Relaxed crystal structures

Li5Mn4O10 (P1), relaxed in r2SCAN:
{"group": "P1", "cell": {"a": 4.99, "b": 5.688, "c": 6.452, "alpha": 75.86, "beta": 82.85, "gamma": 106.91}, "sites": [["Mn", "1a", 0, 0, 0], ["Mn", "1a", -0.0032, 0.4961, 0.0019], ["Mn", "1a", 0.8056, 0.1006, 0.4133], ["Mn", "1a", 0.2153, 0.9001, 0.5966], ["Li", "1a", 0.4064, 0.3061, 0.1954], ["Li", "1a", 0.6017, 0.6727, 0.8046], ["Li", "1a", 0.2202, 0.4053, 0.6037], ["Li", "1a", 0.7923, 0.5765, 0.4267], ["Li", "1a", 0.4096, 0.7888, 0.1989], ["O", "1a", 0.9385, 0.0497, 0.6757], ["O", "1a", 0.0891, 0.9464, 0.328], ["O", "1a", 0.7337, 0.1496, 0.116], ["O", "1a", 0.2658, 0.8345, 0.9037], ["O", "1a", 0.5128, 0.2208, 0.4937], ["O", "1a", 0.5073, 0.7739, 0.5055], ["O", "1a", 0.2587, 0.3403, 0.9199], ["O", "1a", 0.7313, 0.66, 0.0888], ["O", "1a", 0.078, 0.4342, 0.2913], ["O", "1a", 0.9396, 0.5713, 0.7131]]}
